Relaxed structures: Pbam Ti9Se2(010) on R-3m RbLaSe2(10-11)

6 cells of Ti9Se2(010) on 4 of RbLaSe2(10-11), with [001] along [2-31-1]; the film is strained by +3.9% and −3.4% in the plane and +0.4% along its normal. The learned potential PET-MAD placed the film on the substrate, for up to three pairs of terminations. DFT then relaxed up to 6 Å on each side of the interface, with the rest of the substrate held and the rest of the film rigid, and the same atoms of each slab alone.

The interface (20 La, 20 Rb, 64 Se and 108 Ti atoms), relaxed in r2SCAN+rVV10:
212
Lattice="-6.6642 -7.9898 0 11.107 -7.9898 0 0 0 48" pbc="T T F"
Rb -0.035 -10.835 7.247
Rb -2.257 -2.845 7.247
Se -2.178 -8.46 8.137
Se 6.708 -8.46 8.137
Se 2.178 -8.526 8.173
Se -0.044 -0.536 8.173
La -4.462 -7.043 9.252
La 4.424 -7.043 9.252
La 0.017 -6.945 9.296
La 8.903 -6.945 9.296
Se 4.471 -13.087 10.145
Se 2.25 -5.097 10.145
Se -2.25 -5.034 10.098
Se 6.635 -5.034 10.098
Rb -2.266 -10.537 10.939
Rb 6.62 -10.537 10.939
Rb 2.268 -10.557 10.956
Rb 0.047 -2.567 10.956
Se -4.434 -8.017 11.993
Se -0.008 -8.017 11.997
Se 4.452 -8.017 11.993
Se 8.877 -8.017 11.997
La 4.443 -14.146 12.929
La -2.221 -6.156 12.929
La 2.221 -6.157 12.929
La 6.664 -6.157 12.929
Se 2.221 -12.347 13.936
Se 6.664 -12.347 13.936
Se 0 -4.357 13.936
Se 4.443 -4.357 13.936
Rb 0 -9.843 14.828
Rb 4.443 -9.843 14.828
Rb 8.886 -9.843 14.828
Rb 2.221 -1.853 14.828
Se 4.443 -15.328 15.72
Se -2.221 -7.338 15.72
Se 2.221 -7.338 15.72
Se 6.664 -7.338 15.72
La 2.221 -13.529 16.727
La -4.443 -5.539 16.727
La 0 -5.539 16.727
La 4.443 -5.539 16.727
Se 0 -11.729 17.734
Se 4.443 -11.729 17.734
Se -2.221 -3.739 17.734
Se 2.221 -3.74 17.734
Rb -2.221 -9.225 18.626
Rb 2.221 -9.225 18.626
Rb 6.664 -9.225 18.626
Rb 0 -1.235 18.626
Se -4.443 -6.721 19.518
Se 0 -6.721 19.518
Se 4.443 -6.721 19.518
Se 8.886 -6.721 19.518
La 6.685 -4.954 20.512
La -2.21 -4.874 20.529
La 2.158 -4.897 20.549
La 4.466 -12.914 20.567
Se 2.207 -11.235 21.621
Se 6.627 -11.117 21.641
Se 0.001 -3.207 21.61
Se 4.424 -3.185 21.775
Rb 4.148 -8.663 22.051
Rb -4.73 -8.624 22.295
Rb 9.071 -8.634 22.308
Rb 0.157 -8.74 22.449
Se 6.819 -6.393 23.091
Se -2.085 -6.241 23.146
Se 4.505 -14.08 23.347
Se 1.994 -6.21 23.26
La 4.465 -5.109 24.127
La 6.926 -12.675 24.367
La 2.389 -12.367 24.522
Rb -2.462 -8.963 24.666
La -0.095 -4.519 24.74
Rb 5.768 -9.055 24.786
Se 8.822 -10.51 24.89
Se 2.44 -9.428 25.366
Se 1.009 -1.72 25.716
Se -0.142 -11.962 25.761
Ti 10.101 -8.723 26.885
Se -0.231 -7.388 26.852
Ti 2.561 -7.266 26.895
Se 3.03 -14.129 27.006
Se 5.43 -11.512 27.016
Se 2.092 -4.726 27.044
Ti 0.44 -9.931 27.121
Ti 5.785 -14.083 27.288
Ti 8.265 -11.336 27.305
Se 7.512 -8.739 27.292
Se -2.345 -10.154 27.409
Ti 4.741 -4.727 27.457
Ti -4.596 -8.63 27.835
Ti -2.525 -6.001 27.754
Ti 3.241 -9.754 27.889
Ti 5.235 -7.303 27.987
Ti 0.017 -3.026 27.986
Ti 0.972 -12.537 28.096
Ti 0.308 -5.692 28.797
Ti 3.723 -12.403 28.902
Ti 5.936 -9.792 28.998
Ti -1.734 -8.287 28.956
Ti 8.153 -7.043 28.994
Ti 2.631 -3.092 29.074
Ti 4.366 -15.215 29.191
Ti 1.123 -8.279 29.156
Ti 3.193 -5.868 29.303
Ti 6.708 -12.467 29.394
Ti 8.942 -9.72 29.412
Ti -0.975 -11.059 29.506
Ti -1.74 -4.25 29.918
Ti 1.72 -10.705 30.01
Ti -3.98 -6.943 29.986
Ti 5.948 -5.63 30.057
Ti 3.739 -8.235 30.206
Ti 0.543 -1.534 30.209
Ti 1.942 -13.209 30.938
Ti 4.247 -10.655 31.024
Ti 6.433 -7.966 31.047
Ti -1.344 -6.559 31.003
Ti 0.823 -3.999 30.967
Ti -3.527 -9.234 31.074
Ti 4.89 -13.312 31.288
Ti -0.643 -9.23 31.338
Ti 9.365 -7.94 31.339
Ti 1.57 -6.639 31.327
Ti 3.802 -3.963 31.342
Ti 7.134 -10.617 31.351
Ti -0.118 -11.8 32.293
Ti 2.103 -9.137 32.293
Ti -5.672 -7.805 32.293
Ti 4.325 -6.474 32.293
Ti -3.45 -5.142 32.293
Ti -1.229 -2.479 32.293
Se 3.32 -14.24 33.159
Se 5.541 -11.576 33.159
Se -2.234 -10.245 33.159
Se 7.763 -8.913 33.159
Se -0.012 -7.581 33.159
Se 2.209 -4.918 33.159
Ti 2.772 -11.709 33.361
Ti 4.993 -9.046 33.361
Ti -2.782 -7.714 33.361
Ti 7.215 -6.383 33.361
Ti -0.56 -5.051 33.361
Ti 1.661 -2.388 33.361
Ti 5.552 -13.706 34.608
Ti 7.774 -11.043 34.608
Ti -0.001 -9.711 34.608
Ti 9.995 -8.38 34.608
Ti 2.22 -7.048 34.608
Ti 4.441 -4.385 34.608
Se 0.543 -12.243 34.811
Se 2.764 -9.579 34.811
Se -5.011 -8.248 34.811
Se 4.985 -6.916 34.811
Se -2.789 -5.584 34.811
Se -0.568 -2.921 34.811
Ti 2.655 -13.802 35.677
Ti 4.876 -11.139 35.677
Ti -2.899 -9.807 35.677
Ti 7.098 -8.475 35.677
Ti -0.677 -7.144 35.677
Ti 1.544 -4.48 35.677
Ti 2.117 -11.27 36.597
Ti 4.338 -8.607 36.597
Ti -3.437 -7.275 36.597
Ti 6.56 -5.944 36.597
Ti -1.215 -4.612 36.597
Ti 1.006 -1.949 36.597
Ti 4.76 -15.278 36.938
Ti 6.982 -12.615 36.938
Ti -0.793 -11.283 36.938
Ti 9.203 -9.951 36.938
Ti 1.428 -8.62 36.938
Ti 3.65 -5.957 36.938
Ti 4.327 -12.878 37.909
Ti 6.548 -10.215 37.909
Ti -1.227 -8.883 37.909
Ti 8.77 -7.552 37.909
Ti 0.995 -6.22 37.909
Ti 3.216 -3.557 37.909
Ti 1.654 -13.079 38.605
Ti 3.875 -10.415 38.605
Ti -3.9 -9.084 38.605
Ti 6.097 -7.752 38.605
Ti -1.678 -6.42 38.605
Ti 0.543 -3.757 38.605
Ti 0.958 -10.4 39.002
Ti 3.18 -7.737 39.002
Ti -4.595 -6.406 39.002
Ti 5.401 -5.074 39.002
Ti -2.374 -3.742 39.002
Ti -0.152 -1.079 39.002
Ti 3.728 -14.599 39.964
Ti 5.95 -11.936 39.964
Ti -1.825 -10.604 39.964
Ti 8.171 -9.273 39.964
Ti 0.396 -7.941 39.964
Ti 2.618 -5.278 39.964
Ti 3.064 -12.002 40.628
Ti 5.286 -9.339 40.628
Ti -2.489 -8.007 40.628
Ti 7.507 -6.676 40.628
Ti -0.268 -5.344 40.628
Ti 1.954 -2.681 40.628
Se 0.367 -12.117 40.815
Se 2.588 -9.454 40.815
Se -5.187 -8.122 40.815
Se 4.81 -6.79 40.815
Se -2.965 -5.459 40.815
Se -0.744 -2.795 40.815

The strained slab of Pbam Ti9Se2(010) alone (24 Se and 108 Ti atoms), relaxed in r2SCAN+rVV10:
132
Lattice="-6.6642 -7.9898 0 11.107 -7.9898 0 0 0 26.88" pbc="T T F"
Se 3.142 -14.073 6.524
Se 5.364 -11.409 6.524
Se -2.411 -10.078 6.526
Se 7.586 -8.748 6.525
Se -0.19 -7.416 6.524
Se 2.031 -4.751 6.525
Ti 5.827 -13.942 6.775
Ti 8.05 -11.28 6.778
Ti 0.275 -9.949 6.778
Ti 10.271 -8.617 6.777
Ti 2.495 -7.284 6.777
Ti 4.717 -4.621 6.777
Ti 0.924 -12.529 7.457
Ti 3.148 -9.865 7.456
Ti -4.627 -8.531 7.458
Ti 5.367 -7.203 7.456
Ti -2.41 -5.874 7.455
Ti -0.184 -3.207 7.459
Ti 3.723 -12.361 8.395
Ti 5.946 -9.699 8.396
Ti -1.829 -8.366 8.397
Ti 8.166 -7.035 8.395
Ti 0.391 -5.705 8.395
Ti 2.613 -3.04 8.396
Ti 4.48 -15.063 8.802
Ti 6.702 -12.401 8.803
Ti -1.072 -11.069 8.805
Ti 8.926 -9.738 8.807
Ti 1.151 -8.406 8.805
Ti 3.371 -5.742 8.804
Ti 1.624 -10.871 9.52
Ti 3.847 -8.207 9.519
Ti -3.93 -6.875 9.523
Ti 6.067 -5.545 9.519
Ti -1.709 -4.215 9.517
Ti 0.515 -1.546 9.521
Ti 1.992 -13.244 10.452
Ti 4.213 -10.58 10.452
Ti -3.56 -9.248 10.453
Ti 6.436 -7.917 10.453
Ti -1.339 -6.585 10.454
Ti 0.88 -3.922 10.45
Ti 4.919 -13.246 10.788
Ti 7.14 -10.582 10.788
Ti -0.634 -9.25 10.788
Ti 9.363 -7.919 10.788
Ti 1.587 -6.587 10.788
Ti 3.808 -3.924 10.788
Ti -0.114 -11.764 11.743
Ti 2.108 -9.101 11.743
Ti -5.667 -7.769 11.743
Ti 4.329 -6.438 11.743
Ti -3.446 -5.106 11.743
Ti -1.224 -2.443 11.743
Se 3.324 -14.203 12.61
Se 5.546 -11.54 12.61
Se -2.229 -10.208 12.61
Se 7.767 -8.877 12.61
Se -0.008 -7.545 12.61
Se 2.214 -4.882 12.61
Ti 2.776 -11.673 12.812
Ti 4.998 -9.009 12.812
Ti -2.777 -7.678 12.812
Ti 7.219 -6.346 12.812
Ti -0.556 -5.015 12.812
Ti 1.666 -2.351 12.812
Ti 5.557 -13.67 14.059
Ti 7.778 -11.007 14.059
Ti 0.003 -9.675 14.059
Ti 10 -8.343 14.059
Ti 2.225 -7.012 14.059
Ti 4.446 -4.349 14.059
Se 0.547 -12.206 14.261
Se 2.769 -9.543 14.261
Se -5.006 -8.211 14.261
Se 4.99 -6.88 14.261
Se -2.785 -5.548 14.261
Se -0.563 -2.885 14.261
Ti 2.659 -13.765 15.128
Ti 4.881 -11.102 15.128
Ti -2.894 -9.771 15.128
Ti 7.102 -8.439 15.128
Ti -0.673 -7.107 15.128
Ti 1.549 -4.444 15.128
Ti 2.121 -11.234 16.047
Ti 4.343 -8.57 16.047
Ti -3.432 -7.239 16.047
Ti 6.564 -5.907 16.047
Ti -1.211 -4.575 16.047
Ti 1.011 -1.912 16.047
Ti 4.765 -15.242 16.388
Ti 6.986 -12.578 16.388
Ti -0.788 -11.247 16.388
Ti 9.208 -9.915 16.388
Ti 1.433 -8.583 16.388
Ti 3.654 -5.92 16.388
Ti 4.332 -12.842 17.359
Ti 6.553 -10.179 17.359
Ti -1.222 -8.847 17.359
Ti 8.774 -7.516 17.359
Ti 0.999 -6.184 17.359
Ti 3.221 -3.521 17.359
Ti 1.658 -13.042 18.055
Ti 3.88 -10.379 18.055
Ti -3.895 -9.047 18.055
Ti 6.101 -7.716 18.055
Ti -1.674 -6.384 18.055
Ti 0.548 -3.721 18.055
Ti 0.963 -10.364 18.453
Ti 3.184 -7.701 18.453
Ti -4.59 -6.369 18.453
Ti 5.406 -5.038 18.453
Ti -2.369 -3.706 18.453
Ti -0.148 -1.043 18.453
Ti 3.733 -14.563 19.415
Ti 5.954 -11.9 19.415
Ti -1.821 -10.568 19.415
Ti 8.176 -9.236 19.415
Ti 0.401 -7.905 19.415
Ti 2.622 -5.242 19.415
Ti 3.069 -11.966 20.078
Ti 5.29 -9.303 20.078
Ti -2.484 -7.971 20.078
Ti 7.512 -6.64 20.078
Ti -0.263 -5.308 20.078
Ti 1.958 -2.645 20.078
Se 0.372 -12.081 20.265
Se 2.593 -9.417 20.265
Se -5.182 -8.086 20.265
Se 4.814 -6.754 20.265
Se -2.96 -5.422 20.265
Se -0.739 -2.759 20.265
